Relaxed structures from a DFT study of gaseous SbHCl; name: chlorohydridoantimony

They can include metastable forms and fragments. An ion may have rearranged or come apart. Learned potentials proposed many of the starting structures.

The neutral form of SbHCl (1 Cl, 1 H and 1 Sb atoms, doublet), relaxed in ωB97X-D3(BJ):
3
pbc="F F F"
Sb 0.451 0.662 -0.486
H 1.202 -0.734 0.148
Cl -1.654 0.072 0.337

The cation of SbHCl (1 Cl, 1 H and 1 Sb atoms, charge +1, singlet), relaxed in ωB97X-D3(BJ):
3
pbc="F F F"
Sb 0.322 0.722 -0.441
H 1.261 -0.606 0.067
Cl -1.583 -0.116 0.374

The anion of SbHCl (1 Cl, 1 H and 1 Sb atoms, charge -1, singlet), relaxed in ωB97X-D3(BJ):
3
pbc="F F F"
Sb 0.507 0.682 -0.494
H 1.227 -0.732 0.168
Cl -1.734 0.05 0.326
